Relaxed surfaces of ThSc2Fe9 (R-3m)

Miller indices refer to the conventional cell with roughly a = 5.1 Å, c = 24.3 Å. A slab's termination, or an adsorbate's site, needn't be the most stable one. Unless it was free, the lattice is the bulk crystal's, which may come from another functional.

A (0001) slab (18 Fe, 4 Sc and 2 Th atoms, net moment 39 μB), relaxed in r2SCAN with the first 11 atoms held:
24
Lattice="5.0335 0 0 -2.5168 4.3592 0 0 0 29.7896" pbc="T T F"
Fe 2.517 0.003 11.78
Fe 1.261 2.178 11.78
Fe 3.773 2.178 11.78
Fe 2.517 1.453 13.844
Th 0 0 13.853
Fe 0 2.906 13.863
Fe -1.256 2.181 15.927
Fe 1.256 2.181 15.927
Fe 0 4.357 15.927
Sc 0 0 17.362
Fe 2.517 1.453 17.912
Fe 0 1.439 7.843
Fe -1.271 3.64 7.843
Fe 1.271 3.64 7.843
Sc 2.517 1.453 9.208
Fe 0 2.906 9.763
Sc 0 0 10.344
Sc 0 2.906 18.452
Fe 1.257 0.726 19.896
Fe 3.776 0.726 19.896
Fe 2.517 2.908 19.896
Fe 0 0 21.868
Fe 2.517 1.453 21.912
Th 0 2.906 21.897

A (0001) slab (36 Fe, 8 Sc and 4 Th atoms, net moment 78.5 μB), relaxed in r2SCAN:
48
Lattice="5.0335 0 0 0 8.7184 0 0 0 31.8538" pbc="T T F"
Fe 0 8.693 7.934
Sc 2.517 1.478 8.393
Sc 0 5.772 8.404
Fe 0 1.466 9.768
Fe 1.248 3.648 9.811
Fe 3.786 3.648 9.811
Fe 2.517 5.806 9.793
Fe 1.262 7.976 9.775
Fe 3.772 7.976 9.775
Fe 2.517 7.259 11.845
Fe 0 0.007 11.877
Th 2.517 1.442 11.892
Fe 0 2.908 11.853
Fe 2.517 4.354 11.857
Th 0 5.823 11.887
Fe 0 1.451 13.944
Fe 1.26 3.634 13.936
Fe 3.773 3.634 13.936
Fe 2.517 5.809 13.932
Fe 1.257 7.993 13.938
Fe 3.776 7.993 13.938
Sc 2.517 1.454 15.378
Sc 0 5.813 15.378
Fe 0 2.909 15.927
Fe 2.517 7.263 15.926
Sc 0 -0.001 16.476
Sc 2.517 4.359 16.475
Fe 2.517 0.002 17.91
Fe 1.259 2.178 17.916
Fe 3.774 2.178 17.916
Fe 0 4.362 17.922
Fe 1.256 6.537 17.917
Fe 3.777 6.537 17.917
Th 0 0.011 19.962
Fe 2.517 1.446 19.977
Fe 0 2.913 20.008
Th 2.517 4.348 19.966
Fe 0 5.818 19.997
Fe 2.517 7.263 20.001
Fe 1.269 6.524 22.043
Fe 3.765 6.524 22.043
Fe 1.255 2.195 22.079
Fe 3.779 2.195 22.079
Fe 0 4.366 22.06
Fe 2.517 8.705 22.086
Sc 2.517 4.4 23.45
Sc 0 8.693 23.461
Fe 2.517 1.478 23.92

A (10-11) slab (54 Fe, 12 Sc and 6 Th atoms, net moment 118.2 μB), relaxed in r2SCAN:
72
Lattice="5.0335 0 0 0 16.4919 0 0 0 28.4929" pbc="T T F"
Th 0 16.456 7.969
Fe 0 6.203 8.285
Fe 2.517 14.578 8.257
Sc 0 13.001 8.433
Sc 2.517 4.698 8.509
Fe 0 8.476 9.229
Fe 2.517 0.25 9.385
Fe 1.266 2.377 9.628
Fe 3.768 2.377 9.628
Fe 1.229 10.686 9.61
Fe 3.804 10.686 9.61
Fe 0 4.468 9.962
Fe 2.517 12.769 9.95
Fe 1.275 6.552 10.272
Fe 3.758 6.552 10.272
Fe 1.236 14.827 10.318
Fe 3.797 14.827 10.318
Fe 2.517 8.725 10.466
Fe 0 0.52 10.7
Sc 2.517 4.192 11.505
Sc 0 12.466 11.471
Fe 2.517 11.033 11.698
Fe 0 2.814 11.776
Th 0 8.994 12.049
Th 2.517 0.759 12.166
Fe 2.517 6.988 12.418
Fe 0 15.216 12.476
Sc 0 5.557 12.713
Sc 2.517 13.805 12.718
Fe 2.517 9.283 13.492
Fe 0 1.042 13.564
Fe 1.26 3.192 13.919
Fe 3.773 3.192 13.919
Fe 1.259 11.436 13.866
Fe 3.774 11.436 13.866
Fe 2.517 5.275 14.246
Fe 0 13.521 14.246
Fe 1.26 7.358 14.574
Fe 3.773 7.358 14.574
Fe 1.259 15.606 14.627
Fe 3.774 15.606 14.627
Fe 0 9.508 14.929
Fe 2.517 1.268 15.001
Sc 0 4.994 15.78
Sc 2.517 13.237 15.775
Fe 0 11.826 16.017
Fe 2.517 3.562 16.074
Th 2.517 9.791 16.326
Th 0 1.556 16.444
Fe 0 7.736 16.717
Fe 2.517 16.009 16.795
Sc 2.517 6.358 16.988
Sc 0 14.576 17.022
Fe 0 10.03 17.793
Fe 2.517 1.826 18.027
Fe 1.275 3.999 18.221
Fe 3.758 3.999 18.221
Fe 1.236 12.215 18.175
Fe 3.797 12.215 18.175
Fe 0 6.082 18.53
Fe 2.517 14.273 18.543
Fe 1.266 8.173 18.865
Fe 3.768 8.173 18.865
Fe 1.229 16.357 18.883
Fe 3.804 16.357 18.883
Fe 2.517 10.3 19.108
Fe 0 2.075 19.264
Sc 2.517 5.853 19.984
Sc 0 14.041 20.06
Fe 0 4.347 20.208
Fe 2.517 12.464 20.236
Th 0 10.586 20.524

A (10-14) slab (27 Fe, 6 Sc and 3 Th atoms, net moment 60.1 μB), relaxed in r2SCAN:
36
Lattice="5.0335 0 0 0 9.9833 0 0 0 25.7115" pbc="T T F"
Sc 0 6.977 7.9
Fe 0 1.45 8.226
Fe 0 3.997 8.247
Fe 1.226 9.362 8.812
Fe 3.807 9.362 8.812
Th 2.517 2.299 9.194
Fe 2.517 7.38 9.337
Fe 1.249 5.33 9.866
Fe 3.785 5.33 9.866
Fe 0 0.673 10.508
Fe 0 3.202 10.463
Sc 0 7.752 10.846
Sc 2.517 9.487 11.363
Fe 2.517 4.032 11.624
Fe 2.517 6.581 11.674
Fe 1.264 1.956 12.259
Fe 3.769 1.956 12.259
Th 0 4.908 12.856
Fe 0 9.899 12.856
Fe 1.264 7.859 13.452
Fe 3.769 7.859 13.452
Fe 2.517 3.234 14.037
Fe 2.517 5.783 14.087
Sc 2.517 0.329 14.348
Sc 0 2.063 14.865
Fe 0 6.613 15.248
Fe 0 9.142 15.204
Fe 1.249 4.485 15.846
Fe 3.785 4.485 15.846
Fe 2.517 2.435 16.375
Th 2.517 7.516 16.517
Fe 1.226 0.453 16.9
Fe 3.807 0.453 16.9
Fe 0 5.818 17.465
Fe 0 8.365 17.485
Sc 0 2.838 17.811

A (01-12) slab (27 Fe, 6 Sc and 3 Th atoms, net moment 59.7 μB), relaxed in r2SCAN:
36
Lattice="5.0335 0 0 0 8.6215 0 0 0 26.5704" pbc="T T F"
Fe 1.275 1.218 7.907
Fe 3.759 1.218 7.907
Fe 0 7.69 7.899
Sc 2.517 3.809 7.969
Fe 0 5.243 8.566
Th 2.517 7.215 9.148
Fe 0 2.86 9.173
Fe 0 0.48 9.885
Sc 2.517 1.851 10.371
Fe 1.277 4.48 10.502
Fe 3.756 4.48 10.502
Fe 0 6.69 10.562
Fe 2.517 6.164 11.912
Fe 1.26 8.364 11.933
Fe 3.773 8.364 11.933
Sc 0 2.391 12.105
Fe 2.517 3.74 12.576
Fe 2.517 1.372 13.285
Th 0 5.683 13.285
Fe 2.517 7.626 13.995
Sc 0 0.353 14.465
Fe 1.26 3.001 14.638
Fe 3.773 3.001 14.638
Fe 2.517 5.201 14.658
Fe 0 4.675 16.008
Fe 1.277 6.886 16.069
Fe 3.756 6.886 16.069
Sc 2.517 0.893 16.199
Fe 0 2.264 16.685
Th 2.517 4.15 17.422
Fe 0 8.506 17.397
Fe 0 6.122 18.005
Sc 2.517 7.557 18.602
Fe 1.275 1.526 18.663
Fe 3.759 1.526 18.663
Fe 0 3.675 18.671

A (02-21) slab (45 Fe, 10 Sc and 5 Th atoms, net moment 101.5 μB), relaxed in r2SCAN with the first 19 atoms held:
60
Lattice="5.0335 0 0 -2.5168 16.2987 0 0 0 26.1119" pbc="T T F"
Fe -1.256 9.826 11.25
Fe 1.256 9.826 11.25
Fe 0 1.676 11.254
Sc 2.517 3.106 11.379
Fe 2.517 7.687 11.789
Fe 2.517 11.738 12.152
Fe 2.517 15.79 12.514
Sc 0 4.072 12.924
Fe 2.517 5.501 13.05
Fe -1.256 13.65 13.054
Fe 1.256 13.65 13.054
Th 0 7.566 13.237
Fe 1.256 1.482 13.421
Fe 3.777 1.482 13.421
Fe 2.517 9.631 13.425
Sc 0 11.061 13.55
Fe 0 15.642 13.96
Fe 2.517 3.395 14.323
Fe 2.517 7.446 14.685
Fe 0 12.098 8.001
Fe 0 16.185 8.146
Sc 2.517 4.377 8.591
Fe 0 5.978 8.824
Fe -1.221 14.068 8.791
Fe 1.221 14.068 8.791
Th 2.517 7.974 8.923
Fe 1.288 1.836 9.125
Fe 3.746 1.836 9.125
Fe 0 9.999 9.183
Sc 2.517 11.51 9.197
Fe 2.517 16.054 9.485
Fe 0 3.779 9.983
Fe 0 7.834 10.424
Fe 1.284 5.694 10.848
Fe 3.75 5.694 10.848
Sc 0 12.424 10.778
Fe 2.517 13.869 10.873
Th 0 15.915 11.064
Sc 2.517 12.036 15.091
Fe 0 13.473 15.232
Fe 1.278 5.303 15.261
Fe 3.756 5.303 15.261
Th 2.517 15.528 15.405
Fe 2.517 1.279 15.622
Fe -1.283 9.445 15.62
Fe 1.283 9.445 15.62
Sc 0 2.705 15.688
Fe 0 7.31 16.057
Fe 0 11.358 16.483
Fe 0 15.377 16.993
Sc 2.517 3.637 17.254
Fe 0 5.203 17.28
Fe -1.286 13.286 17.344
Fe 1.286 13.286 17.344
Th 2.517 7.228 17.544
Fe 0 9.192 17.644
Fe 1.246 1.032 17.702
Fe 3.787 1.032 17.702
Sc 2.517 10.768 17.883
Fe 2.517 15.231 18.301

A (11-26) slab (45 Fe, 10 Sc and 5 Th atoms, net moment 100.3 μB), relaxed in r2SCAN:
60
Lattice="8.7184 0 0 2.9061 9.551 0 0 0 26.2678" pbc="T T F"
Fe 2.919 7.39 7.948
Sc 7.193 8.548 8.534
Th 2.936 4.373 8.787
Fe 0.799 1.846 8.922
Fe 5.043 1.861 8.937
Fe 5.864 4.275 8.928
Fe 8.725 4.274 8.926
Fe 5.048 6.648 8.94
Fe 9.492 6.665 8.904
Fe 4.341 8.979 8.953
Sc 10.205 9.506 9.138
Fe 2.915 1.148 9.905
Fe 7.262 6.018 9.929
Sc 2.899 7.242 10.732
Fe 5.097 0.492 10.915
Fe 0.711 0.502 10.984
Fe 4.327 2.931 10.961
Th 7.277 2.934 11.029
Fe 1.504 2.957 10.973
Fe 5.086 5.332 10.992
Fe 9.46 5.335 10.997
Fe 8.712 7.703 10.966
Sc 5.812 8.157 11.287
Fe 10.168 9.396 12.042
Fe 2.91 4.684 12.067
Sc 7.268 5.907 12.841
Th 2.906 1.593 13.134
Fe 5.794 1.598 13.119
Fe 8.737 1.587 13.149
Fe 5.091 4.013 13.149
Fe 4.359 6.368 13.134
Fe 3.627 8.723 13.119
Fe 7.984 8.722 13.108
Fe 9.453 4.015 13.159
Sc 10.168 6.83 13.427
Fe 7.269 3.34 14.226
Fe 5.808 8.052 14.201
Sc 2.906 4.579 14.981
Th 7.253 0.251 15.239
Fe 4.308 0.228 15.295
Fe 1.485 0.255 15.307
Fe 5.101 2.684 15.284
Fe 8.725 5.033 15.302
Fe 3.633 7.404 15.275
Fe 7.976 7.401 15.271
Fe 9.434 2.693 15.353
Sc 5.819 5.495 15.536
Fe 10.175 6.719 16.339
Fe 2.898 2.038 16.363
Sc 7.232 3.231 17.13
Fe 0.769 1.325 17.33
Fe 5.013 1.339 17.346
Fe 4.377 3.758 17.315
Fe 3.671 6.088 17.328
Fe 2.855 8.461 17.34
Fe 8.712 8.463 17.342
Fe 7.945 6.071 17.363
Th 5.782 8.364 17.481
Sc 1.526 4.188 17.734
Fe 5.799 5.346 18.32

A (01-18) slab (45 Fe, 10 Sc and 5 Th atoms, net moment 99.7 μB), relaxed in r2SCAN:
60
Lattice="5.0335 0 0 0 14.1779 0 0 0 27.2815" pbc="T T F"
Fe 0 4.674 8.024
Fe 2.517 8.139 7.974
Sc 0 12.075 8.232
Fe 1.205 0.458 8.294
Fe 3.829 0.458 8.294
Th 2.517 3.649 8.677
Fe 2.517 10.446 8.691
Sc 0 8.975 9.026
Fe 1.273 6.431 9.163
Fe 3.761 6.431 9.163
Fe 0 2.343 9.437
Fe 2.517 12.857 9.426
Fe 2.517 1.111 10.204
Fe 0 4.667 10.403
Fe 1.239 11.079 10.632
Fe 3.795 11.079 10.632
Sc 2.517 8.469 10.783
Th 0 14.07 11.147
Fe 0 6.982 11.198
Fe 1.261 2.862 11.557
Fe 3.772 2.862 11.557
Sc 2.517 5.473 11.587
Fe 2.517 12.854 11.948
Fe 0 9.304 11.952
Fe 2.517 1.064 12.789
Fe 0 11.647 12.784
Fe 1.262 7.524 13.233
Fe 3.772 7.524 13.233
Sc 0 4.899 13.293
Fe 2.517 3.396 13.641
Th 2.517 10.485 13.641
Sc 0 1.893 13.988
Fe 1.262 13.447 14.049
Fe 3.772 13.447 14.049
Fe 2.517 5.729 14.492
Fe 0 9.324 14.498
Fe 2.517 8.116 15.334
Fe 0 11.667 15.329
Sc 2.517 1.32 15.695
Fe 1.261 3.931 15.724
Fe 3.772 3.931 15.724
Th 0 6.901 16.134
Fe 0 13.989 16.084
Sc 2.517 12.502 16.499
Fe 1.239 9.892 16.649
Fe 3.795 9.892 16.649
Fe 0 2.126 16.878
Fe 2.517 5.682 17.078
Fe 0 4.449 17.844
Fe 2.517 8.114 17.856
Fe 1.273 0.362 18.118
Fe 3.761 0.362 18.118
Sc 0 11.995 18.256
Th 2.517 3.143 18.604
Fe 2.517 10.525 18.591
Fe 1.205 6.335 18.988
Fe 3.829 6.335 18.988
Sc 0 8.895 19.049
Fe 0 2.119 19.258
Fe 2.517 12.832 19.307

A (11-20) slab (45 Fe, 10 Sc and 5 Th atoms, net moment 97.9 μB), relaxed in r2SCAN with the first 24 atoms held:
60
Lattice="8.6215 0 0 -2.9388 8.2081 0 0 0 26.9476" pbc="T T F"
Fe 4.311 0 11.587
Fe 1.951 0.701 11.587
Fe -0.481 1.371 11.587
Sc 3.849 2.921 11.587
Th -1.469 4.104 11.587
Sc 1.834 5.287 11.587
Fe 6.164 6.837 11.587
Fe 3.731 7.507 11.587
Fe 5.934 1.354 12.848
Fe 1.218 2.75 12.844
Fe 4.465 5.458 12.844
Fe -0.252 6.854 12.848
Th 0 0 14.104
Sc 3.303 1.183 14.104
Fe 7.633 2.733 14.104
Fe 5.201 3.403 14.104
Fe 2.841 4.104 14.104
Fe 0.482 4.805 14.104
Fe -1.95 5.475 14.104
Sc 2.379 7.025 14.104
Fe 5.934 1.354 15.36
Fe 1.218 2.75 15.365
Fe 4.465 5.458 15.365
Fe -0.252 6.854 15.36
Fe 5.986 1.408 7.938
Fe 1.142 2.829 7.918
Fe 4.541 5.379 7.918
Fe -0.304 6.8 7.938
Th 0 0 8.992
Sc 3.301 1.217 9.041
Sc 2.382 6.991 9.041
Fe -0.996 2.787 9.094
Fe 5.195 3.381 9.119
Fe 2.841 4.104 9.134
Fe 0.487 4.827 9.119
Fe 6.679 5.421 9.094
Fe 5.946 1.325 10.297
Fe 1.213 2.725 10.318
Fe 4.469 5.484 10.318
Fe -0.264 6.883 10.297
Fe -0.481 1.351 16.625
Sc 3.871 2.933 16.611
Th -1.469 4.104 16.632
Sc 1.812 5.275 16.611
Fe 6.164 6.857 16.625
Fe 4.311 0 16.675
Fe 1.945 0.703 16.672
Fe 3.738 7.505 16.672
Fe 5.971 1.34 17.924
Fe 1.191 2.715 17.884
Fe 4.491 5.493 17.884
Fe -0.288 6.868 17.924
Fe 2.841 4.104 19.015
Th 0 0 19.107
Sc 3.337 1.278 19.067
Fe -0.96 2.694 19.08
Fe 5.245 3.416 19.059
Fe 0.438 4.792 19.059
Fe 6.643 5.514 19.08
Sc 2.346 6.931 19.067

A (10-17) slab (72 Fe, 16 Sc and 8 Th atoms, net moment 159.6 μB), relaxed in r2SCAN:
96
Lattice="5.0335 0 0 0 26.0263 0 0 0 26.4961" pbc="T T F"
Fe 0 7.623 7.904
Fe 2.517 11.189 8.149
Fe 0 24.237 8.211
Fe 0 14.68 8.444
Fe 2.517 1.714 8.501
Fe 1.259 5.787 8.961
Fe 3.774 5.787 8.961
Fe 1.211 18.836 9.011
Fe 3.823 18.836 9.011
Sc 2.517 8.373 9.127
Th 2.517 15.631 9.135
Sc 0 21.405 9.147
Th 0 2.667 9.164
Sc 0 10.256 9.181
Sc 2.517 23.316 9.237
Fe 1.256 12.827 9.439
Fe 3.778 12.827 9.439
Fe 1.264 25.875 9.489
Fe 3.769 25.875 9.489
Fe 2.517 3.894 10.024
Fe 0 16.899 9.996
Fe 0 7.511 10.241
Fe 2.517 20.545 10.262
Fe 2.517 10.997 10.498
Fe 0 24.04 10.538
Fe 2.517 1.484 10.842
Fe 0 14.48 10.788
Fe 0 5.019 10.949
Fe 2.517 18.045 10.887
Fe 1.26 9.192 11.627
Fe 3.774 9.192 11.627
Fe 1.253 22.205 11.618
Fe 3.781 22.205 11.618
Th 2.517 6.185 11.891
Sc 0 11.781 11.88
Sc 2.517 13.598 11.919
Th 0 19.206 11.889
Sc 2.517 24.81 11.923
Sc 0 0.594 11.963
Fe 1.257 3.207 12.126
Fe 3.776 3.207 12.126
Fe 1.26 16.218 12.077
Fe 3.774 16.218 12.077
Fe 0 7.346 12.778
Fe 2.517 20.354 12.768
Fe 2.517 10.889 13.004
Fe 0 23.9 13.044
Fe 0 14.404 13.224
Fe 2.517 1.401 13.273
Fe 0 4.916 13.492
Fe 2.517 17.931 13.452
Fe 2.517 8.459 13.718
Fe 0 21.477 13.728
Fe 1.26 12.597 14.37
Fe 3.774 12.597 14.37
Fe 1.257 25.613 14.42
Fe 3.777 25.613 14.42
Sc 2.517 15.211 14.533
Sc 0 2.206 14.577
Sc 2.517 4.024 14.616
Th 0 9.62 14.605
Sc 0 17.02 14.573
Th 2.517 22.624 14.607
Fe 1.257 6.613 14.869
Fe 3.777 6.613 14.869
Fe 1.264 19.626 14.878
Fe 3.769 19.626 14.878
Fe 2.517 10.786 15.547
Fe 0 23.786 15.609
Fe 2.517 1.325 15.708
Fe 0 14.321 15.654
Fe 0 4.807 15.998
Fe 2.517 17.791 15.958
Fe 0 21.286 16.234
Fe 2.517 8.294 16.255
Fe 0 11.911 16.472
Fe 2.517 24.932 16.5
Fe 1.252 15.956 17.007
Fe 3.781 15.956 17.007
Fe 1.261 2.977 17.057
Fe 3.773 2.977 17.057
Sc 2.517 5.548 17.316
Th 2.517 13.137 17.332
Sc 0 18.515 17.259
Sc 2.517 20.426 17.349
Th 0 0.174 17.361
Sc 0 7.431 17.369
Fe 1.258 10.018 17.535
Fe 3.776 10.018 17.535
Fe 1.306 22.994 17.485
Fe 3.727 22.994 17.485
Fe 0 14.09 17.995
Fe 2.517 1.125 18.052
Fe 0 4.615 18.347
Fe 2.517 17.594 18.286
Fe 2.517 8.182 18.592

A (01-15) slab (36 Fe, 8 Sc and 4 Th atoms, net moment 79.3 μB), relaxed in r2SCAN with the first 18 atoms held:
48
Lattice="5.0335 0 0 2.5168 10.8935 0 0 0 28.3702" pbc="T T F"
Sc 2.517 2.465 11.966
Fe 2.517 7.024 12.147
Fe 2.517 9.53 12.443
Fe 5.034 1.086 12.682
Fe 5.034 3.536 12.921
Fe 5.034 6.041 13.217
Sc 5.034 10.601 13.398
Fe 3.773 8.078 14.064
Fe 6.294 8.078 14.064
Th 2.517 5.079 14.306
Fe 1.261 2.079 14.548
Fe 3.773 2.079 14.548
Sc 2.517 10.451 15.214
Fe 5.034 4.117 15.395
Fe 5.034 6.622 15.691
Fe 5.034 9.072 15.93
Fe 2.517 0.628 16.17
Fe 2.517 3.134 16.465
Th 5.034 0.049 7.972
Fe 3.792 7.952 8.154
Fe 6.275 7.952 8.154
Sc 5.034 5.418 8.673
Fe 5.034 9.917 8.99
Fe 2.517 1.476 9.214
Fe 2.517 3.953 9.45
Fe 2.517 6.434 9.668
Fe 2.517 8.956 9.965
Sc 5.034 2.618 10.181
Fe 1.256 0.099 10.815
Fe 3.778 0.099 10.815
Th 5.034 7.978 11.104
Fe 1.243 4.984 11.246
Fe 3.791 4.984 11.246
Sc 2.517 7.701 16.631
Fe 1.237 5.172 17.338
Fe 3.797 5.172 17.338
Th 5.034 2.148 17.52
Fe 3.753 10.055 17.817
Fe 6.314 10.055 17.817
Sc 5.034 7.61 18.46
Fe 2.517 1.069 18.79
Fe 2.517 3.677 18.905
Fe 2.517 6.205 19.058
Fe 2.517 8.588 19.362
Fe 5.034 0.211 19.699
Sc 5.034 4.774 19.884
Fe 1.192 2.279 20.416
Fe 3.841 2.279 20.416

A (1 0 -1 10) slab (45 Fe, 10 Sc and 5 Th atoms, net moment 100.4 μB), relaxed in r2SCAN:
60
Lattice="5.0335 0 0 0 16.644 0 0 0 25.998" pbc="T T F"
Sc 0 1.727 7.905
Fe 1.194 15.832 8.105
Fe 3.839 15.832 8.105
Fe 0 11.634 8.241
Fe 2.517 8.131 8.508
Fe 0 4.56 8.843
Th 2.517 12.664 8.776
Fe 2.517 1.02 9.081
Fe 0 14.057 9.396
Fe 1.254 9.956 9.521
Fe 3.779 9.956 9.521
Sc 0 7.377 9.678
Sc 2.517 5.506 9.882
Fe 1.241 2.9 10.115
Fe 3.793 2.9 10.115
Fe 2.517 15.323 10.09
Fe 0 11.801 10.587
Fe 2.517 8.323 10.857
Th 0 16.626 10.912
Fe 0 4.851 11.161
Fe 2.517 1.287 11.561
Fe 1.261 13.724 11.568
Fe 3.773 13.724 11.568
Sc 2.517 11.114 11.845
Sc 0 9.322 12.093
Fe 0 2.551 12.312
Fe 1.262 6.714 12.251
Fe 3.771 6.714 12.251
Fe 2.517 15.638 12.644
Th 2.517 3.806 12.999
Fe 0 12.128 12.999
Fe 2.517 8.617 13.354
Fe 1.262 0.898 13.747
Fe 3.771 0.898 13.747
Fe 0 5.061 13.686
Sc 0 14.934 13.905
Sc 2.517 13.141 14.153
Fe 2.517 6.325 14.437
Fe 1.261 10.531 14.43
Fe 3.773 10.531 14.43
Fe 0 2.761 14.837
Th 0 7.63 15.086
Fe 2.517 15.932 15.141
Fe 0 12.454 15.411
Fe 1.241 4.712 15.883
Fe 3.793 4.712 15.883
Fe 2.517 8.932 15.908
Sc 2.517 2.105 16.116
Sc 0 0.234 16.32
Fe 1.254 14.299 16.477
Fe 3.779 14.299 16.477
Fe 0 10.198 16.601
Fe 2.517 6.591 16.917
Fe 0 3.051 17.155
Th 2.517 11.592 17.222
Fe 2.517 16.125 17.49
Fe 0 12.622 17.757
Fe 1.194 8.423 17.893
Fe 3.839 8.423 17.893
Sc 0 5.884 18.093

A (11-23) slab (45 Fe, 10 Sc and 5 Th atoms, net moment 99 μB), relaxed in r2SCAN with the first 24 atoms held:
60
Lattice="8.6215 0 0 1.4694 8.5936 0 0 0 27.2143" pbc="T T F"
Th 7.152 0.251 11.579
Fe 7.633 3.117 11.576
Fe 8.14 5.979 11.581
Fe 5.201 2.797 12.164
Fe 1.218 4.217 12.193
Fe 5.934 7.094 12.169
Sc 3.303 8.28 12.618
Fe 2.841 2.462 12.781
Sc 3.849 5.238 12.943
Fe 4.465 0.708 13.368
Fe 0.482 2.128 13.397
Fe 1.218 6.424 13.393
Fe 6.671 1.808 13.985
Th 7.152 4.674 13.983
Fe 7.633 7.54 13.98
Fe 8.37 0.046 14.597
Fe 4.465 2.923 14.572
Fe 5.201 7.22 14.568
Sc 1.834 4.109 15.022
Fe 2.841 6.885 15.184
Sc 2.379 1.067 15.347
Fe 8.37 2.253 15.796
Fe 4.465 5.131 15.772
Fe 9.103 6.55 15.801
Sc 4.693 8.131 7.891
Fe 4.231 2.12 8.183
Sc 5.276 4.986 8.279
Fe 5.905 0.434 8.599
Fe 2.703 6.184 8.644
Fe 1.93 1.868 8.681
Fe 8.108 1.531 9.21
Th 8.724 4.428 9.166
Fe 9.127 7.324 9.215
Fe 6.699 6.946 9.733
Fe 5.96 2.704 9.757
Fe 2.675 8.399 9.788
Sc 3.317 3.838 10.261
Fe 4.322 6.636 10.349
Sc 3.859 0.801 10.584
Fe 5.974 4.88 10.937
Fe 1.195 2.01 10.975
Fe 1.934 6.286 10.977
Th 5.698 0.503 16.329
Fe 6.157 3.405 16.414
Fe 6.654 6.201 16.414
Fe 3.733 3.078 16.981
Fe 8.347 4.473 16.981
Fe 4.45 7.312 17
Sc 1.83 8.561 17.461
Fe 1.378 2.707 17.554
Sc 2.325 5.452 17.801
Fe 3.008 0.943 18.141
Fe 8.308 6.727 18.138
Fe 7.582 2.38 18.158
Fe 5.194 2.013 18.682
Fe 6.169 7.827 18.694
Th 5.603 4.934 18.846
Fe 6.832 0.293 19.291
Fe 3.073 3.089 19.299
Fe 3.792 7.479 19.276
